Relaxed structures: Fm-3m ZrC(100) on P63/mmc Nb2AlC(10-10)

12 cells of ZrC(100) on 3 of Nb2AlC(10-10), with [010] along [1-210]; the film is strained by −1.3% and −1.4% in the plane and +0.7% along its normal. The learned potential PET-MAD placed the film on the substrate, for up to three pairs of terminations. DFT then relaxed up to 6 Å on each side of the interface, with the rest of the substrate held and the rest of the film rigid, and the same atoms of each slab alone.

The interface (30 Al, 90 C, 60 Nb and 60 Zr atoms), relaxed in r2SCAN+rVV10:
240
Lattice="9.2898 0 0 0 13.9224 0 0 0 38.4" pbc="T T F"
Al 0 10.435 6.909
Al 3.096 10.435 6.909
Al 6.193 10.435 6.909
Nb 1.551 8.145 7.54
Nb 4.648 8.145 7.54
Nb 7.744 8.145 7.54
Nb 1.55 12.727 7.541
Nb 4.647 12.727 7.541
Nb 7.744 12.727 7.541
C -0.001 0.144 8.133
C 3.096 0.144 8.133
C 6.192 0.144 8.133
C 0 6.803 8.135
C 3.097 6.803 8.135
C 6.194 6.803 8.135
Nb 1.548 1.219 9.157
Nb 4.645 1.219 9.157
Nb 7.741 1.219 9.157
Nb 1.549 5.733 9.164
Nb 4.646 5.733 9.164
Nb 7.742 5.733 9.164
Al 1.55 10.438 9.235
Al 4.646 10.438 9.235
Al 7.743 10.438 9.235
Nb 0.002 8.19 10.032
Nb 3.099 8.19 10.032
Nb 6.195 8.19 10.032
Nb 0.003 12.692 10.04
Nb 3.1 12.692 10.04
Nb 6.197 12.692 10.04
Al 0.001 3.478 10.101
Al 3.098 3.478 10.101
Al 6.194 3.478 10.101
C 1.549 0.022 10.94
C 4.646 0.022 10.94
C 7.742 0.022 10.94
C 1.549 6.941 10.941
C 4.646 6.941 10.941
C 7.742 6.941 10.941
Nb -0.001 1.247 11.833
Nb 3.096 1.247 11.833
Nb 6.193 1.247 11.833
Nb 0 5.715 11.834
Nb 3.097 5.715 11.834
Nb 6.194 5.715 11.834
Al 3.094 10.44 11.805
Al 6.191 10.44 11.805
Al 9.288 10.44 11.805
Al 1.548 3.481 12.704
Al 4.645 3.481 12.704
Al 7.742 3.481 12.704
Nb 1.548 8.212 12.704
Nb 4.645 8.212 12.704
Nb 7.742 8.212 12.704
Nb 1.548 12.672 12.704
Nb 4.645 12.672 12.704
Nb 7.742 12.672 12.704
C 0 0 13.598
C 3.097 0 13.598
C 6.193 0 13.598
C 0 6.961 13.598
C 3.097 6.961 13.598
C 6.193 6.961 13.598
Nb 1.548 1.25 14.492
Nb 4.645 1.25 14.492
Nb 7.742 1.25 14.492
Nb 1.548 5.711 14.492
Nb 4.645 5.711 14.492
Nb 7.742 5.711 14.492
Al 1.548 10.442 14.492
Al 4.645 10.442 14.492
Al 7.742 10.442 14.492
Al 0.025 3.473 15.342
Al 3.071 3.473 15.341
Al 6.194 3.486 15.322
Nb 0.008 8.211 15.362
Nb 3.089 8.211 15.362
Nb 6.193 8.204 15.353
Nb 0.002 12.675 15.353
Nb 3.095 12.675 15.353
Nb 6.193 12.674 15.358
C 1.549 6.988 16.281
C 4.645 6.992 16.276
C 7.742 6.991 16.276
C 1.549 13.896 16.279
C 4.636 13.887 16.276
C 7.751 13.888 16.276
Nb 6.194 1.204 17.148
Nb 3.105 5.748 17.149
Nb 9.282 5.747 17.147
Al 0.025 10.431 17.146
Al 3.072 10.431 17.145
Al 6.194 10.436 17.131
Nb 0.012 1.195 17.204
Nb 3.086 1.194 17.203
Nb 6.193 5.771 17.209
Al 4.619 3.474 17.73
Al 7.768 3.474 17.734
Al 1.549 3.479 17.866
Nb 4.635 8.227 18.043
Nb 7.752 8.226 18.043
Nb 1.549 12.654 18.036
Nb 1.548 8.171 18.102
Nb 4.631 12.658 18.057
Nb 7.758 12.658 18.056
C 6.194 13.758 18.901
C 0.054 7.037 18.977
C 3.042 7.04 18.979
C 6.194 7.268 19.115
C 3.151 13.73 19.084
C 9.238 13.73 19.086
Nb 4.78 1.173 19.784
Nb 7.61 1.173 19.784
Al 6.191 3.66 19.824
Nb 1.549 5.548 19.844
Nb 4.64 5.945 19.789
Nb 7.747 5.938 19.785
Nb 1.55 0.875 19.924
Al 3.255 3.373 20.025
Al 9.136 3.371 20.026
C 6.198 4.897 21.49
C 6.198 0.297 21.773
C 3.892 2.528 21.907
C 8.504 2.528 21.906
C 1.553 0.25 22.004
C 1.553 4.921 22.111
C 3.918 7.159 22.061
C 8.481 7.16 22.062
C 1.554 9.514 22.143
C 6.199 9.529 22.13
Zr 6.199 11.804 22.134
Zr 3.835 0.127 22.236
Zr 8.561 0.126 22.235
Zr 1.555 7.255 22.222
Zr 6.199 7.255 22.158
Zr 3.887 9.511 22.174
Zr 8.511 9.511 22.175
Zr 1.554 11.774 22.174
C 3.876 11.794 22.153
C 8.522 11.794 22.153
Zr 6.199 2.502 22.282
Zr 1.554 2.591 22.304
Zr 3.847 4.878 22.309
Zr 8.55 4.88 22.309
C 3.881 9.491 24.448
C 8.517 9.491 24.448
C 1.554 11.82 24.444
C 6.199 11.827 24.438
Zr 1.554 0.205 24.547
C 3.881 0.214 24.471
C 8.516 0.214 24.471
C 1.554 2.537 24.493
C 6.199 2.534 24.498
Zr 1.554 4.883 24.544
C 3.886 4.853 24.51
C 8.512 4.853 24.51
C 1.554 7.189 24.47
Zr 3.894 7.189 24.52
C 6.199 7.16 24.462
Zr 8.504 7.189 24.52
Zr 1.554 9.5 24.513
Zr 6.199 9.506 24.508
Zr 3.881 11.804 24.51
Zr 8.517 11.804 24.51
Zr 6.199 0.198 24.56
Zr 3.882 2.52 24.558
Zr 8.515 2.52 24.558
Zr 6.199 4.863 24.618
C 1.554 0.213 26.869
Zr 3.876 0.213 26.869
C 6.199 0.213 26.869
Zr 8.521 0.213 26.869
Zr 1.554 2.534 26.869
C 3.876 2.534 26.869
Zr 6.199 2.534 26.869
C 8.521 2.534 26.869
C 1.554 4.854 26.869
Zr 3.876 4.854 26.869
C 6.199 4.854 26.869
Zr 8.521 4.854 26.869
Zr 1.554 7.175 26.869
C 3.876 7.175 26.869
Zr 6.199 7.175 26.869
C 8.521 7.175 26.869
C 1.554 9.495 26.869
Zr 3.876 9.495 26.869
C 6.199 9.495 26.869
Zr 8.521 9.495 26.869
Zr 1.554 11.815 26.869
C 3.876 11.815 26.869
Zr 6.199 11.815 26.869
C 8.521 11.815 26.869
Zr 1.553 0.215 29.201
C 3.874 0.213 29.24
Zr 6.197 0.215 29.201
C 8.518 0.213 29.24
C 1.551 2.533 29.24
Zr 3.875 2.535 29.201
C 6.196 2.533 29.24
Zr 8.52 2.535 29.201
Zr 1.553 4.856 29.201
C 3.874 4.854 29.24
Zr 6.197 4.856 29.201
C 8.518 4.854 29.24
C 1.551 7.174 29.24
Zr 3.875 7.176 29.201
C 6.196 7.174 29.24
Zr 8.52 7.176 29.201
Zr 1.553 9.496 29.201
C 3.874 9.494 29.24
Zr 6.197 9.496 29.201
C 8.518 9.494 29.24
C 1.551 11.815 29.24
Zr 3.875 11.817 29.201
C 6.196 11.815 29.24
Zr 8.52 11.817 29.201
Zr 3.874 0.213 31.51
Zr 8.519 0.213 31.51
Zr 1.551 2.533 31.51
Zr 6.196 2.533 31.51
Zr 3.874 4.853 31.51
Zr 8.519 4.853 31.51
Zr 1.551 7.174 31.51
Zr 6.196 7.174 31.51
Zr 3.874 9.494 31.51
Zr 8.519 9.494 31.51
Zr 1.551 11.815 31.51
Zr 6.196 11.815 31.51
C 1.554 0.212 31.588
C 6.199 0.212 31.588
C 3.877 2.532 31.588
C 8.522 2.532 31.588
C 1.554 4.852 31.588
C 6.199 4.852 31.588
C 3.877 7.173 31.588
C 8.522 7.173 31.588
C 1.554 9.493 31.588
C 6.199 9.493 31.588
C 3.877 11.814 31.588
C 8.522 11.814 31.588

The strained slab of Fm-3m ZrC(100) alone (60 C and 60 Zr atoms), relaxed in r2SCAN+rVV10:
120
Lattice="9.2898 0 0 0 13.9224 0 0 0 23.04" pbc="T T F"
C 1.558 0.178 6.808
C 6.202 0.177 6.808
C 3.88 2.498 6.808
C 8.525 2.498 6.808
C 1.557 4.818 6.808
C 6.202 4.818 6.808
C 3.88 7.139 6.808
C 8.525 7.139 6.808
C 1.557 9.459 6.808
C 6.202 9.459 6.808
C 3.88 11.78 6.808
C 8.525 11.779 6.808
Zr 3.879 0.178 6.871
Zr 8.524 0.178 6.871
Zr 1.557 2.498 6.871
Zr 6.202 2.498 6.871
Zr 3.879 4.819 6.871
Zr 8.524 4.819 6.871
Zr 1.557 7.139 6.871
Zr 6.201 7.139 6.871
Zr 3.879 9.46 6.871
Zr 8.524 9.46 6.871
Zr 1.557 11.78 6.871
Zr 6.201 11.78 6.871
C 3.879 0.178 9.134
C 8.524 0.178 9.134
C 1.557 2.498 9.134
C 6.202 2.498 9.134
C 3.879 4.819 9.134
C 8.524 4.819 9.134
C 1.557 7.139 9.134
C 6.202 7.139 9.134
C 3.879 9.46 9.134
C 8.524 9.46 9.134
C 1.557 11.78 9.134
C 6.202 11.78 9.134
Zr 1.557 0.178 9.174
Zr 6.202 0.178 9.174
Zr 3.879 2.498 9.174
Zr 8.524 2.498 9.174
Zr 1.557 4.819 9.174
Zr 6.202 4.819 9.174
Zr 3.879 7.139 9.174
Zr 8.524 7.139 9.174
Zr 1.557 9.46 9.174
Zr 6.202 9.46 9.174
Zr 3.879 11.78 9.174
Zr 8.524 11.78 9.174
C 1.557 0.178 11.52
Zr 3.879 0.178 11.52
C 6.202 0.178 11.52
Zr 8.524 0.178 11.52
Zr 1.557 2.499 11.52
C 3.879 2.499 11.52
Zr 6.202 2.499 11.52
C 8.524 2.499 11.52
C 1.557 4.819 11.52
Zr 3.879 4.819 11.52
C 6.202 4.819 11.52
Zr 8.524 4.819 11.52
Zr 1.557 7.139 11.52
C 3.879 7.139 11.52
Zr 6.202 7.139 11.52
C 8.524 7.139 11.52
C 1.557 9.46 11.52
Zr 3.879 9.46 11.52
C 6.202 9.46 11.52
Zr 8.524 9.46 11.52
Zr 1.557 11.78 11.52
C 3.879 11.78 11.52
Zr 6.202 11.78 11.52
C 8.524 11.78 11.52
Zr 1.555 0.18 13.852
C 3.876 0.178 13.891
Zr 6.2 0.18 13.852
C 8.521 0.178 13.891
C 1.554 2.498 13.891
Zr 3.878 2.5 13.852
C 6.199 2.498 13.891
Zr 8.523 2.5 13.852
Zr 1.555 4.82 13.852
C 3.876 4.818 13.891
Zr 6.2 4.82 13.852
C 8.521 4.818 13.891
C 1.554 7.139 13.891
Zr 3.878 7.141 13.852
C 6.199 7.139 13.891
Zr 8.523 7.141 13.852
Zr 1.555 9.461 13.852
C 3.876 9.459 13.891
Zr 6.2 9.461 13.852
C 8.521 9.459 13.891
C 1.554 11.78 13.891
Zr 3.878 11.782 13.852
C 6.199 11.78 13.891
Zr 8.523 11.782 13.852
C 1.557 0.177 16.239
Zr 3.877 0.177 16.161
C 6.202 0.177 16.239
Zr 8.522 0.177 16.161
Zr 1.554 2.498 16.161
C 3.88 2.497 16.239
Zr 6.199 2.498 16.161
C 8.524 2.497 16.239
C 1.557 4.817 16.239
Zr 3.877 4.818 16.161
C 6.202 4.817 16.239
Zr 8.522 4.818 16.161
Zr 1.554 7.139 16.161
C 3.88 7.138 16.239
Zr 6.199 7.139 16.161
C 8.524 7.138 16.239
C 1.557 9.458 16.239
Zr 3.877 9.459 16.161
C 6.202 9.458 16.239
Zr 8.522 9.459 16.161
Zr 1.554 11.779 16.161
C 3.88 11.779 16.239
Zr 6.199 11.779 16.161
C 8.524 11.779 16.239
